Relaxed structures from a DFT study of V(NMe2)4 adsorbed on hydroxylated α-Al2O3(0001), with 15.3 bridging OH per nm²

They can include metastable forms and reference structures, such as a clean host or a free molecule. Learned potentials proposed many of the starting structures, and made any amorphous part.

The free adsorbate (C8H24N4V, net moment 1 μB), relaxed in r2SCAN+rVV10:
37
C8H24N4V
V 0.001 0 0
C -0.537 2.09 1.957
N 0.283 1.638 0.853
C 1.547 2.341 0.797
H -0.792 3.155 1.848
H -0.022 1.978 2.923
H -1.467 1.522 2
H 2.162 1.957 -0.018
H 2.116 2.237 1.733
H 1.393 3.417 0.631
C 0.019 -1.995 2.124
N 0.703 -1.426 0.982
C 2.111 -1.76 0.975
H -1.031 -1.699 2.127
H 0.469 -1.671 3.074
H 0.065 -3.094 2.103
H 2.257 -2.848 0.899
H 2.611 -1.291 0.127
H 2.615 -1.43 1.895
C 0.852 1.222 -2.505
N 0.857 0.047 -1.66
C 1.181 -1.151 -2.404
H 0.149 1.12 -3.345
H 0.568 2.105 -1.931
H 1.847 1.401 -2.937
H 0.486 -1.314 -3.241
H 1.142 -2.026 -1.755
H 2.192 -1.087 -2.832
C -2.423 -1.561 -0.423
N -1.84 -0.259 -0.175
C -2.749 0.813 -0.52
H -1.707 -2.351 -0.191
H -2.734 -1.677 -1.472
H -3.317 -1.717 0.198
H -2.275 1.783 -0.359
H -3.659 0.772 0.097
H -3.069 0.758 -1.571

A slab (Al49C8H45N4O84V, net moment 1 μB), relaxed in r2SCAN+rVV10 with the first 35 atoms held:
191
Lattice="12.5758 0 0 -6.2879 10.891 0 0 0 28" pbc="T T F"
Al 0.001 0 5
Al 8.085 1.556 5
Al 3.594 3.112 5
Al -0.897 4.668 5
Al 7.187 6.224 5
Al 2.696 7.78 5
Al -1.796 9.335 5
O 11.002 0.59 5.137
O 1.299 1.069 5.137
O 3.871 1.453 5.137
O 6.511 2.146 5.137
O 9.383 2.625 5.137
O -0.621 3.009 5.137
O 2.019 3.702 5.137
O 4.892 4.181 5.137
O 7.464 4.565 5.137
O -2.472 5.258 5.137
O 0.401 5.737 5.137
O 2.972 6.121 5.137
O 5.612 6.814 5.137
O -4.091 7.293 5.137
O -1.519 7.677 5.137
O 1.121 8.369 5.137
O 3.994 8.848 5.137
O 6.565 9.233 5.137
O -3.37 9.925 5.137
O -0.498 10.404 5.137
O 2.074 10.789 5.137
Al 5.391 1.038 6.002
Al 0.899 2.594 6.002
Al 8.984 4.149 6.002
Al 4.492 5.705 6.002
Al 0.001 7.261 6.002
Al -4.49 8.817 6.002
Al 3.594 10.373 6.002
Al 2.696 0.519 6.281
Al 10.78 2.075 6.281
Al 6.289 3.631 6.282
Al 1.797 5.187 6.281
Al -2.694 6.742 6.281
Al 5.39 8.298 6.281
Al 0.899 9.854 6.28
O 4.275 0.066 7.281
O 6.788 0.559 7.277
O 9.598 0.933 7.278
O -0.216 1.622 7.281
O 2.297 2.115 7.279
O 5.106 2.489 7.28
O 7.868 3.177 7.281
O 10.382 3.671 7.278
O 0.615 4.045 7.279
O 3.377 4.733 7.282
O 5.89 5.227 7.279
O 8.699 5.6 7.279
O -1.114 6.288 7.28
O 1.399 6.783 7.279
O 4.208 7.156 7.279
O 6.97 7.845 7.281
O -3.093 8.338 7.278
O -0.283 8.712 7.278
O 2.479 9.4 7.28
O 4.992 9.894 7.278
O -4.775 10.268 7.279
Al -1.795 9.335 8.149
Al 0.002 -0.001 8.15
Al 8.085 1.554 8.15
Al 3.594 3.11 8.153
Al -0.897 4.666 8.15
Al 7.187 6.223 8.152
Al 2.697 7.778 8.151
Al 5.386 1.039 8.612
Al 0.897 2.593 8.611
Al 8.979 4.151 8.611
Al 4.489 5.705 8.613
Al -0.002 7.262 8.61
Al -4.494 8.818 8.612
Al 3.591 10.373 8.611
O 8.361 0.121 9.461
O 11.185 0.477 9.466
O 1.112 0.964 9.466
O 3.867 1.676 9.466
O 6.694 2.034 9.468
O 9.196 2.521 9.465
O -0.622 3.234 9.464
O 2.201 3.589 9.47
O 4.705 4.075 9.467
O 7.461 4.788 9.466
O -2.289 5.146 9.467
O 0.214 5.633 9.466
O 2.97 6.345 9.463
O 5.795 6.701 9.471
O 8.297 7.187 9.465
O -1.52 7.899 9.46
O 1.304 8.257 9.469
O 3.807 8.744 9.467
O 6.564 9.456 9.467
O -3.19 9.814 9.47
O -0.684 10.298 9.463
Al 2.694 0.519 10.4
Al 10.778 2.074 10.383
Al 6.288 3.629 10.39
Al 1.798 5.185 10.385
Al -2.695 6.741 10.384
Al 5.391 8.297 10.389
Al 0.9 9.853 10.385
Al 12.553 0.02 10.719
Al 8.063 1.577 10.72
Al 3.57 3.125 10.726
Al -0.921 4.689 10.721
Al 7.164 6.244 10.725
Al 2.673 7.801 10.722
Al -1.817 9.353 10.715
O 6.94 0.442 11.603
H 4.819 0.606 11.629
O 9.604 1.099 11.567
O -0.423 1.548 11.616
O 2.452 1.997 11.617
H 0.33 2.163 11.616
O 5.115 2.655 11.57
O 7.663 3.096 11.631
O -2.046 3.556 11.609
O 0.618 4.215 11.578
O 3.174 4.658 11.618
O 6.039 5.111 11.613
H 3.929 5.27 11.64
O 8.706 5.767 11.57
O -1.321 6.21 11.628
O 1.549 6.666 11.611
O 4.214 7.324 11.57
O 6.764 7.766 11.632
O -2.944 8.22 11.598
O -0.279 8.879 11.57
O 2.272 9.321 11.629
O 5.142 9.78 11.613
O -4.777 10.447 11.587
O -2.214 10.872 11.621
H 8.416 3.711 11.652
H -0.571 6.827 11.651
H 7.517 8.381 11.656
H 3.025 9.936 11.651
H 7.337 0.152 12.428
H -1.647 3.269 12.434
H 6.432 4.823 12.44
H 1.952 6.385 12.437
H -2.549 7.931 12.424
H 5.548 9.495 12.435
H 9.768 1.361 12.472
H 2.782 1.737 12.488
H 5.269 2.903 12.481
H 0.757 4.52 12.475
H 8.875 6.03 12.474
H 4.379 7.59 12.474
H -0.124 9.156 12.473
H -4.645 10.772 12.479
H 0.859 2.198 13.725
H 2.902 3.659 13.741
H 5.205 0.866 13.81
H -3.104 9.941 13.77
H -4.324 8.752 14.266
H 0.184 10.685 14.431
H 6.703 1.552 14.468
H -2.601 8.413 14.508
C -3.363 9.212 14.543
C 5.953 0.755 14.598
H 0.854 0.737 14.722
C 1.21 1.77 14.672
C 3.146 3.186 14.702
N 2.662 1.813 14.759
H 4.233 3.208 14.823
H 0.732 2.333 15.491
H 2.709 3.807 15.503
N 5.34 0.799 15.906
N -3.409 9.823 15.854
V 3.482 0.687 16.041
H -4.478 8.294 16.832
H 0.468 10.412 16.823
H -2.719 8.102 16.873
C -3.529 8.846 16.911
C 6.277 0.501 16.966
H 7.08 1.251 17.005
H 1.189 0.236 17.747
N 2.988 1.312 17.72
H 5.772 0.494 17.933
H 4.592 2.65 17.89
H -3.499 9.33 17.888
C 1.71 1.001 18.325
H 1.062 1.887 18.38
C 3.663 2.397 18.402
H 3.038 3.301 18.444
H 1.837 0.628 19.352
H 3.905 2.123 19.439

A slab (Al49C8H45N4O84V, net moment 1 μB), relaxed in r2SCAN+rVV10 with the first 35 atoms held:
191
Lattice="12.5758 0 0 -6.2879 10.891 0 0 0 28" pbc="T T F"
Al 0.001 0 5
Al 8.085 1.556 5
Al 3.594 3.112 5
Al -0.897 4.668 5
Al 7.187 6.224 5
Al 2.696 7.78 5
Al -1.796 9.335 5
O 11.002 0.59 5.137
O 1.299 1.069 5.137
O 3.871 1.453 5.137
O 6.511 2.146 5.137
O 9.383 2.625 5.137
O -0.621 3.009 5.137
O 2.019 3.702 5.137
O 4.892 4.181 5.137
O 7.464 4.565 5.137
O -2.472 5.258 5.137
O 0.401 5.737 5.137
O 2.972 6.121 5.137
O 5.612 6.814 5.137
O -4.091 7.293 5.137
O -1.519 7.677 5.137
O 1.121 8.369 5.137
O 3.994 8.848 5.137
O 6.565 9.233 5.137
O -3.37 9.925 5.137
O -0.498 10.404 5.137
O 2.074 10.789 5.137
Al 5.391 1.038 6.002
Al 0.899 2.594 6.002
Al 8.984 4.149 6.002
Al 4.492 5.705 6.002
Al 0.001 7.261 6.002
Al -4.49 8.817 6.002
Al 3.594 10.373 6.002
Al 2.696 0.519 6.28
Al 10.78 2.075 6.281
Al 6.289 3.631 6.281
Al 1.797 5.187 6.281
Al -2.694 6.742 6.281
Al 5.39 8.298 6.28
Al 0.899 9.854 6.281
O 4.276 0.066 7.282
O 6.789 0.559 7.279
O 9.597 0.932 7.278
O -0.216 1.621 7.28
O 2.297 2.115 7.278
O 5.106 2.489 7.279
O 7.868 3.178 7.281
O 10.381 3.671 7.278
O 0.615 4.045 7.279
O 3.377 4.733 7.281
O 5.891 5.227 7.278
O 8.7 5.601 7.279
O -1.114 6.289 7.281
O 1.399 6.783 7.279
O 4.208 7.156 7.279
O 6.971 7.844 7.28
O -3.092 8.339 7.279
O -0.283 8.712 7.28
O 2.478 9.401 7.281
O 4.992 9.894 7.277
O -4.774 10.268 7.277
Al 7.188 6.222 8.15
Al -6.286 10.889 8.148
Al 8.086 1.555 8.151
Al 3.594 3.11 8.151
Al -0.897 4.666 8.153
Al 2.696 7.778 8.152
Al -1.794 9.334 8.152
Al 5.387 1.038 8.612
Al 0.894 2.595 8.612
Al 8.982 4.15 8.611
Al 4.488 5.707 8.611
Al -0.002 7.261 8.613
Al -4.492 8.818 8.61
Al 3.59 10.373 8.611
O 8.363 0.12 9.468
O 11.182 0.478 9.467
O 1.114 0.964 9.463
O 3.869 1.677 9.465
O 6.693 2.033 9.468
O 9.196 2.518 9.464
O -0.625 3.233 9.463
O 2.203 3.59 9.469
O 4.705 4.077 9.466
O 7.463 4.79 9.463
O -2.29 5.147 9.469
O 0.214 5.632 9.468
O 2.97 6.344 9.466
O 5.796 6.702 9.466
O 8.299 7.189 9.466
O -1.52 7.901 9.465
O 1.304 8.258 9.471
O 3.805 8.742 9.464
O 6.565 9.456 9.457
O -3.186 9.813 9.47
O -0.684 10.3 9.467
Al 2.696 0.518 10.388
Al 10.777 2.071 10.394
Al 6.287 3.63 10.382
Al 1.797 5.186 10.389
Al -2.692 6.741 10.387
Al 5.39 8.297 10.381
Al 0.899 9.854 10.389
Al 12.555 0.019 10.713
Al 8.068 1.574 10.722
Al 3.571 3.132 10.722
Al -0.919 4.685 10.725
Al 7.163 6.246 10.72
Al 2.673 7.801 10.725
Al -1.818 9.356 10.723
O 6.94 0.445 11.613
O 9.599 1.12 11.6
O -0.419 1.541 11.613
O 2.446 2 11.612
H 0.332 2.159 11.624
O 5.112 2.658 11.573
O 7.664 3.108 11.614
O -2.053 3.558 11.595
H 8.419 3.721 11.616
O 0.623 4.208 11.566
O 3.171 4.653 11.631
O 6.038 5.113 11.609
O 8.701 5.773 11.577
O -1.321 6.207 11.631
O 1.548 6.667 11.612
O 4.215 7.324 11.569
O 6.763 7.767 11.627
O -2.94 8.222 11.614
H 7.514 8.385 11.649
O -0.277 8.881 11.572
O 2.273 9.323 11.632
O 5.142 9.776 11.591
O -4.771 10.435 11.569
O -2.22 10.878 11.63
H 4.821 0.602 11.654
H 3.923 5.269 11.652
H -0.566 6.819 11.653
H 3.023 9.941 11.656
H 7.348 0.16 12.434
H 2.844 1.714 12.438
H 6.44 4.831 12.434
H 1.942 6.379 12.439
H -2.532 7.937 12.435
H 5.54 9.489 12.416
H 9.739 1.44 12.498
H 5.262 2.942 12.474
H -1.738 3.282 12.459
H 0.788 4.445 12.478
H 8.85 6.083 12.47
H 4.387 7.588 12.473
H -0.113 9.151 12.475
H -4.614 10.705 12.473
H 7.743 2.066 13.754
H -0.149 2.286 13.845
H 9.104 4.075 13.756
H 4.248 10.61 13.853
H 1.332 1.602 14.516
H 5.348 9.37 14.498
H 1.058 3.345 14.621
H 3.59 9.14 14.582
H 8.269 0.641 14.69
C 8.235 1.734 14.677
C 0.553 2.367 14.676
C 9.55 3.737 14.699
C 4.389 9.893 14.664
N 9.585 2.281 14.759
H -2.015 4.148 14.762
H 7.608 2.062 15.522
H 8.956 4.166 15.523
N -0.114 2.193 15.946
N 4.367 10.552 15.95
V 10.723 1.521 16.068
H 1.579 1.385 16.929
H 5.651 9.165 16.904
C 4.672 9.65 17.038
C 0.82 2.172 17.051
H 1.357 3.13 17.13
H 3.922 8.848 17.107
N 10.05 2.001 17.734
H 8.717 0.388 17.849
H -1.437 3.789 17.834
H 0.298 1.998 17.993
H 4.684 10.185 17.988
C 8.957 1.308 18.383
H 8.05 1.928 18.423
C 10.349 3.265 18.373
H 9.466 3.92 18.411
H 9.215 1.047 19.421
H 10.683 3.114 19.411

A slab (Al49C8H45N4O84V, net moment 1 μB), relaxed in r2SCAN+rVV10 with the first 35 atoms held:
191
Lattice="12.5758 0 0 -6.2879 10.891 0 0 0 28" pbc="T T F"
Al 0.001 0 5
Al 8.085 1.556 5
Al 3.594 3.112 5
Al -0.897 4.668 5
Al 7.187 6.224 5
Al 2.696 7.78 5
Al -1.796 9.335 5
O 11.002 0.59 5.137
O 1.299 1.069 5.137
O 3.871 1.453 5.137
O 6.511 2.146 5.137
O 9.383 2.625 5.137
O -0.621 3.009 5.137
O 2.019 3.702 5.137
O 4.892 4.181 5.137
O 7.464 4.565 5.137
O -2.472 5.258 5.137
O 0.401 5.737 5.137
O 2.972 6.121 5.137
O 5.612 6.814 5.137
O -4.091 7.293 5.137
O -1.519 7.677 5.137
O 1.121 8.369 5.137
O 3.994 8.848 5.137
O 6.565 9.233 5.137
O -3.37 9.925 5.137
O -0.498 10.404 5.137
O 2.074 10.789 5.137
Al 5.391 1.038 6.002
Al 0.899 2.594 6.002
Al 8.984 4.149 6.002
Al 4.492 5.705 6.002
Al 0.001 7.261 6.002
Al -4.49 8.817 6.002
Al 3.594 10.373 6.002
Al 2.696 0.519 6.281
Al 10.78 2.075 6.281
Al 6.289 3.631 6.281
Al 1.797 5.187 6.281
Al -2.694 6.743 6.28
Al 5.39 8.298 6.281
Al 0.899 9.854 6.281
O 4.275 0.066 7.28
O 6.789 0.559 7.278
O 9.598 0.933 7.279
O -0.216 1.621 7.28
O 2.298 2.116 7.279
O 5.106 2.489 7.279
O 7.868 3.177 7.281
O 10.382 3.67 7.277
O 0.615 4.045 7.279
O 3.376 4.733 7.282
O 5.89 5.227 7.277
O 8.699 5.601 7.278
O -1.114 6.289 7.28
O 1.399 6.783 7.278
O 4.207 7.156 7.28
O 6.97 7.845 7.28
O -3.092 8.339 7.278
O -0.283 8.712 7.279
O 2.479 9.4 7.281
O 4.992 9.894 7.278
O -4.775 10.268 7.279
Al -0.896 4.666 8.15
Al 7.187 6.222 8.149
Al -1.794 9.334 8.15
Al 8.086 1.554 8.151
Al 3.595 3.111 8.15
Al 2.695 7.777 8.154
Al -6.287 10.89 8.15
Al 5.388 1.039 8.611
Al 0.897 2.595 8.612
Al 8.98 4.15 8.61
Al 4.486 5.707 8.613
Al -0.001 7.261 8.612
Al -4.494 8.818 8.611
Al 3.591 10.372 8.611
O 8.361 0.121 9.464
O 11.186 0.477 9.467
O 1.113 0.965 9.466
O 3.869 1.677 9.463
O 6.695 2.034 9.469
O 9.196 2.52 9.465
O -0.622 3.231 9.462
O 2.198 3.588 9.476
O 4.707 4.074 9.462
O 7.462 4.788 9.463
O -2.289 5.144 9.466
O 0.215 5.631 9.466
O 2.968 6.345 9.467
O 5.795 6.701 9.468
O 8.298 7.189 9.463
O -1.522 7.9 9.462
O 1.305 8.257 9.469
O 3.807 8.744 9.468
O 6.564 9.456 9.464
O -3.187 9.813 9.468
O -0.685 10.301 9.463
Al 2.697 0.518 10.386
Al 10.78 2.073 10.383
Al 6.291 3.63 10.386
Al 1.793 5.184 10.404
Al -2.695 6.74 10.383
Al 5.391 8.298 10.388
Al 0.9 9.853 10.385
Al 12.556 0.021 10.721
Al 8.063 1.576 10.723
Al 3.574 3.131 10.719
Al -0.917 4.684 10.717
Al 7.164 6.244 10.719
Al 2.674 7.799 10.726
Al -1.819 9.355 10.72
O 6.939 0.444 11.612
H 4.827 0.597 11.647
O 9.604 1.099 11.569
O -0.423 1.543 11.622
O 2.456 1.999 11.619
H 0.323 2.167 11.641
O 5.115 2.655 11.567
O 7.664 3.098 11.63
O -2.042 3.552 11.608
O 0.611 4.234 11.597
O 3.185 4.659 11.612
O 6.042 5.111 11.61
H 3.936 5.276 11.63
O 8.704 5.77 11.567
O -1.319 6.213 11.618
O 1.55 6.671 11.615
H -0.566 6.828 11.624
O 4.217 7.323 11.569
O 6.766 7.765 11.628
O -2.94 8.221 11.613
O -0.276 8.883 11.562
O 2.273 9.322 11.63
O 5.144 9.78 11.611
O -4.767 10.437 11.569
O -2.217 10.877 11.628
H 8.417 3.714 11.652
H 7.519 8.379 11.65
H 3.026 9.937 11.651
H 7.338 0.154 12.436
H 2.879 1.697 12.427
H -1.631 3.262 12.427
H 6.442 4.827 12.435
H -2.534 7.933 12.435
H 5.54 9.494 12.437
H 9.772 1.367 12.472
H 5.285 2.914 12.472
H 0.667 4.533 12.514
H 8.846 6.066 12.466
H 1.919 6.381 12.453
H 4.385 7.574 12.477
H -0.12 9.161 12.464
H -4.602 10.701 12.474
H 0.991 2.648 13.712
H 2.633 4.515 13.832
H -2.025 5.13 13.767
H 0.036 7.08 13.797
H 9.231 4.084 14.322
H -0.963 8.423 14.386
H 9.104 5.84 14.513
H 0.81 8.516 14.486
H -0.507 2.767 14.648
C 0.555 3.022 14.647
C -2.766 4.99 14.558
C -0.051 7.833 14.582
N 0.732 4.463 14.763
C 2.148 4.813 14.771
H 2.267 5.895 14.891
H 1.035 2.482 15.48
H 2.686 4.324 15.6
N -2.141 4.91 15.86
N -0.092 7.216 15.889
V -0.341 5.373 16.031
H -1.279 8.728 16.775
H 8.813 4.031 16.877
C 9.466 4.915 16.932
H 8.813 5.8 16.887
C -0.345 8.172 16.944
H 0.466 8.913 17.009
H -0.963 3.126 17.741
N 0.238 4.843 17.716
H -2.612 4.91 17.902
H 1.679 6.354 17.895
H -0.421 7.667 17.908
C -0.167 3.593 18.323
H 0.67 2.884 18.387
C 1.358 5.446 18.408
H 2.217 4.763 18.464
H -0.539 3.75 19.346
H 1.088 5.711 19.441

A slab (Al49C8H45N4O84V, net moment 1 μB), relaxed in r2SCAN+rVV10 with the first 35 atoms held:
191
Lattice="12.5758 0 0 -6.2879 10.891 0 0 0 28" pbc="T T F"
Al 0.001 0 5
Al 8.085 1.556 5
Al 3.594 3.112 5
Al -0.897 4.668 5
Al 7.187 6.224 5
Al 2.696 7.78 5
Al -1.796 9.335 5
O 11.002 0.59 5.137
O 1.299 1.069 5.137
O 3.871 1.453 5.137
O 6.511 2.146 5.137
O 9.383 2.625 5.137
O -0.621 3.009 5.137
O 2.019 3.702 5.137
O 4.892 4.181 5.137
O 7.464 4.565 5.137
O -2.472 5.258 5.137
O 0.401 5.737 5.137
O 2.972 6.121 5.137
O 5.612 6.814 5.137
O -4.091 7.293 5.137
O -1.519 7.677 5.137
O 1.121 8.369 5.137
O 3.994 8.848 5.137
O 6.565 9.233 5.137
O -3.37 9.925 5.137
O -0.498 10.404 5.137
O 2.074 10.789 5.137
Al 5.391 1.038 6.002
Al 0.899 2.594 6.002
Al 8.984 4.149 6.002
Al 4.492 5.705 6.002
Al 0.001 7.261 6.002
Al -4.49 8.817 6.002
Al 3.594 10.373 6.002
Al 2.695 0.519 6.281
Al 10.78 2.075 6.281
Al 6.289 3.631 6.282
Al 1.797 5.187 6.281
Al -2.694 6.743 6.281
Al 5.391 8.298 6.282
Al 0.899 9.854 6.281
O 4.275 0.066 7.281
O 6.789 0.559 7.278
O 9.598 0.933 7.279
O -0.216 1.621 7.281
O 2.297 2.115 7.277
O 5.106 2.488 7.279
O 7.868 3.177 7.281
O 10.381 3.671 7.278
O 0.614 4.045 7.278
O 3.377 4.733 7.28
O 5.891 5.227 7.279
O 8.699 5.601 7.28
O -1.115 6.289 7.28
O 1.399 6.783 7.278
O 4.209 7.157 7.279
O 6.97 7.845 7.282
O -3.092 8.338 7.279
O -0.284 8.712 7.279
O 2.479 9.401 7.281
O 4.992 9.894 7.279
O -4.775 10.268 7.28
Al -1.796 9.335 8.15
Al 8.085 1.554 8.151
Al 3.593 3.11 8.151
Al -0.897 4.667 8.15
Al 7.188 6.223 8.153
Al 2.697 7.778 8.151
Al -6.286 10.89 8.151
Al 5.386 1.039 8.612
Al 0.896 2.593 8.611
Al 8.98 4.151 8.612
Al 4.49 5.705 8.611
Al -0.002 7.263 8.61
Al -4.493 8.818 8.613
Al 3.591 10.373 8.611
O 8.362 0.121 9.464
O 11.185 0.478 9.467
O 1.114 0.966 9.469
O 3.865 1.675 9.464
O 6.695 2.033 9.468
O 9.197 2.521 9.467
O -0.624 3.233 9.462
O 2.202 3.588 9.464
O 4.705 4.074 9.464
O 7.462 4.789 9.465
O -2.289 5.146 9.469
O 0.213 5.633 9.463
O 2.97 6.346 9.461
O 5.796 6.701 9.47
O 8.298 7.188 9.469
O -1.521 7.9 9.463
O 1.305 8.257 9.468
O 3.807 8.744 9.468
O 6.564 9.456 9.466
O -3.189 9.812 9.471
O -0.682 10.299 9.463
Al 2.695 0.519 10.4
Al 10.78 2.074 10.386
Al 6.288 3.631 10.388
Al 1.797 5.185 10.379
Al -2.694 6.741 10.388
Al 5.391 8.297 10.389
Al 0.901 9.853 10.385
Al 12.554 0.019 10.72
Al 8.063 1.578 10.722
Al 3.57 3.128 10.722
Al -0.921 4.688 10.721
Al 7.164 6.244 10.726
Al 2.672 7.799 10.723
Al -1.815 9.352 10.717
O 6.944 0.442 11.616
H 4.825 0.612 11.613
O 9.604 1.101 11.57
O -0.422 1.543 11.623
O 2.459 2.001 11.631
H 0.33 2.16 11.632
O 5.117 2.654 11.557
O 7.661 3.098 11.631
O -2.042 3.556 11.613
O 0.624 4.212 11.558
O 3.17 4.657 11.611
O 6.036 5.112 11.609
H 3.923 5.273 11.631
O 8.706 5.768 11.57
O -1.319 6.209 11.629
O 1.547 6.666 11.609
H -0.564 6.822 11.65
O 4.214 7.321 11.569
O 6.763 7.765 11.632
O -2.938 8.225 11.616
O -0.274 8.879 11.567
O 2.274 9.321 11.629
O 5.141 9.779 11.611
H 3.03 9.932 11.65
O -4.773 10.443 11.581
O -2.207 10.877 11.612
H 8.413 3.714 11.654
H 7.514 8.381 11.66
H 7.362 0.145 12.428
H -1.643 3.274 12.44
H 6.414 4.821 12.441
H 1.944 6.375 12.434
H -2.533 7.931 12.435
H 5.541 9.493 12.436
H 9.768 1.374 12.473
H 2.844 1.774 12.488
H 5.296 2.848 12.477
H 0.789 4.467 12.465
H 8.872 6.027 12.476
H 4.383 7.575 12.476
H -0.107 9.14 12.472
H -4.639 10.755 12.476
H 5.285 0.876 13.75
H 1.097 2.586 13.81
H -3.082 10.521 13.808
H 3.944 4.181 13.868
H -0.039 3.829 14.388
H -0.439 2.11 14.539
H 3.471 5.769 14.461
C 0.388 2.834 14.603
C 2.921 0.134 14.741
C 5.003 1.318 14.713
C 4.097 4.889 14.684
H 5.144 5.232 14.662
H 1.832 0.239 14.78
N 3.557 1.442 14.822
H 5.478 2.3 14.796
H 5.421 0.678 15.507
H -3.066 10.368 15.574
N 1.025 2.799 15.9
N 3.765 4.3 15.96
V 2.877 2.662 16.093
H -0.246 4.249 16.775
H 3.179 6.122 16.864
H -0.738 2.569 17.033
C 0.136 3.233 16.955
C 3.839 5.259 17.04
H 4.861 5.652 17.149
N 3.222 1.976 17.788
H 1.454 0.853 17.877
H 5.126 2.841 17.929
H 0.651 3.229 17.917
H 3.551 4.798 17.986
C 2.384 0.986 18.432
H 2.886 0.01 18.498
H 5.038 1.171 18.522
C 4.496 2.126 18.46
H 2.131 1.289 19.459
H 4.36 2.487 19.491

The free adsorbate (C8H24N4V, net moment 1 μB), relaxed in r2SCAN+rVV10:
37
C8H24N4V
V 0.002 -0.003 0
C 2.782 -0.291 0.837
N 1.856 0.107 -0.201
C 2.493 0.158 -1.501
H 3.6 0.438 0.937
H 3.244 -1.267 0.623
H 2.272 -0.362 1.799
H 1.767 0.425 -2.271
H 2.943 -0.807 -1.774
H 3.298 0.907 -1.516
C -0.549 -2.768 0.751
N -0.622 -1.744 -0.268
C -0.795 -2.309 -1.589
H -0.381 -2.321 1.732
H 0.266 -3.482 0.558
H -1.482 -3.348 0.795
H -1.739 -2.869 -1.658
H -0.812 -1.521 -2.343
H 0.015 -3.009 -1.844
C -0.26 2.417 -1.598
N -0.793 1.111 -1.27
C -2.18 0.982 -1.661
H -0.839 3.226 -1.128
H 0.775 2.501 -1.263
H -0.283 2.591 -2.684
H -2.811 1.752 -1.194
H -2.569 0.004 -1.373
H -2.295 1.087 -2.75
C -1.709 0.193 2.347
N -0.436 0.518 1.739
C 0.217 1.62 2.413
H -2.201 -0.612 1.798
H -2.387 1.059 2.366
H -1.576 -0.136 3.389
H 1.153 1.872 1.912
H 0.447 1.363 3.457
H -0.414 2.52 2.433
